Relaxed structures: Sr2SnI6

One point defect at a time was put into Sr2SnI6: Sn interstitial; H interstitial. The perfect cell has 36 atoms. Its lattice was held, and the atoms relaxed.

A neutral Sn interstitial in Sr2SnI6 (R-3m), 36-atom cell, spin-polarized, relaxed in r2SCAN+D3(BJ):
{"group": "R-3m", "cell": {"a": 9.343, "c": 63.239}, "sites": [["I", "6c", 0, 0, 0.079], ["I", "6c", 0, 0, 0.1959], ["I", "6c", 0, 0, 0.3054], ["I", "18h", 0.0006, 0.5003, 0.3058], ["I", "18h", 0.0165, 0.5083, 0.0812], ["I", "18h", 0.0327, 0.5164, 0.8062], ["Sn", "3a", 0, 0, 0], ["Sn", "3b", 0, 0, 0.5], ["Sn", "9e", 0, 0.5, 0], ["Sr", "6c", 0, 0, 0.4476], ["Sr", "18h", 0.0009, 0.5004, 0.4411]]}

A neutral Sn interstitial in Sr2SnI6 (R-3m), 36-atom cell, spin-polarized, relaxed in rVV10:
{"group": "R-3m", "cell": {"a": 9.362, "c": 62.273}, "sites": [["I", "6c", 0, 0, 0.196], ["I", "6c", 0, 0, 0.3048], ["I", "6c", 0, 0, 0.4219], ["I", "18h", 0.0008, 0.5004, 0.8045], ["I", "18h", 0.0152, 0.5076, 0.5799], ["I", "18h", 0.0334, 0.5167, 0.3066], ["Sn", "3a", 0, 0, 0], ["Sn", "3b", 0, 0, 0.5], ["Sn", "9d", 0, 0.5, 0.5], ["Sr", "6c", 0, 0, 0.0537], ["Sr", "18h", 0.0018, 0.5009, 0.9408]]}

A neutral H interstitial in Sr2SnI6 (R-3m), 36-atom cell, spin-polarized, relaxed in r2SCAN+D3(BJ):
{"group": "R3m", "cell": {"a": 9.343, "c": 63.239}, "sites": [["H", "3a", 0, 0, 0.1174], ["I", "3a", 0, 0, 0.0799], ["I", "3a", 0, 0, 0.1957], ["I", "3a", 0, 0, 0.3075], ["I", "3a", 0, 0, 0.6962], ["I", "3a", 0, 0, 0.8082], ["I", "3a", 0, 0, 0.9209], ["I", "9b", 0, 0.5, 0.921], ["I", "9b", 0.1667, 0.3334, 0.5292], ["I", "9b", 0.169, 0.338, 0.641], ["I", "9b", 0.1692, 0.3384, 0.0298], ["I", "9b", 0.1695, 0.3391, 0.417], ["I", "9b", 0.1718, 0.3436, 0.1422], ["Sn", "3a", 0, 0, 0.002], ["Sn", "9b", 0.0009, 0.5004, 0.0019], ["Sr", "3a", 0, 0, 0.4447], ["Sr", "3a", 0, 0, 0.5584], ["Sr", "9b", 0.1667, 0.3335, 0.8917], ["Sr", "9b", 0.1705, 0.341, 0.78]]}

A neutral H interstitial in Sr2SnI6 (R-3m), 36-atom cell, spin-polarized, relaxed in rVV10:
{"group": "R3m", "cell": {"a": 9.362, "c": 62.273}, "sites": [["H", "3a", 0, 0, 0.1177], ["I", "3a", 0, 0, 0.0787], ["I", "3a", 0, 0, 0.1947], ["I", "3a", 0, 0, 0.3062], ["I", "3a", 0, 0, 0.6977], ["I", "3a", 0, 0, 0.809], ["I", "3a", 0, 0, 0.9216], ["I", "9b", 0.1667, 0.3335, 0.255], ["I", "9b", 0.1669, 0.3339, 0.5282], ["I", "9b", 0.1676, 0.3351, 0.6396], ["I", "9b", 0.1678, 0.3357, 0.0312], ["I", "9b", 0.1698, 0.3397, 0.4163], ["I", "9b", 0.1725, 0.3451, 0.1433], ["Sn", "3a", 0, 0, 0.0021], ["Sn", "9b", 0.1667, 0.3335, 0.3353], ["Sr", "3a", 0, 0, 0.4447], ["Sr", "3a", 0, 0, 0.5582], ["Sr", "9b", 0.1668, 0.3336, 0.8915], ["Sr", "9b", 0.1715, 0.343, 0.7802]]}

A neutral H interstitial in Sr2SnI6 (R-3m), 36-atom cell, spin-polarized, relaxed in r2SCAN+rVV10:
{"group": "R3m", "cell": {"a": 9.313, "c": 62.888}, "sites": [["H", "3a", 0, 0, 0.1174], ["I", "3a", 0, 0, 0.0796], ["I", "3a", 0, 0, 0.1955], ["I", "3a", 0, 0, 0.3073], ["I", "3a", 0, 0, 0.6965], ["I", "3a", 0, 0, 0.8083], ["I", "3a", 0, 0, 0.9212], ["I", "9b", 0.1668, 0.3336, 0.2546], ["I", "9b", 0.1669, 0.3337, 0.529], ["I", "9b", 0.1692, 0.3384, 0.6408], ["I", "9b", 0.1693, 0.3387, 0.0301], ["I", "9b", 0.1695, 0.339, 0.4167], ["I", "9b", 0.1718, 0.3436, 0.1424], ["Sn", "3a", 0, 0, 0.0021], ["Sn", "9b", 0.0009, 0.5005, 0.002], ["Sr", "3a", 0, 0, 0.4447], ["Sr", "3a", 0, 0, 0.5584], ["Sr", "9b", 0.1668, 0.3335, 0.8918], ["Sr", "9b", 0.1706, 0.3411, 0.7799]]}
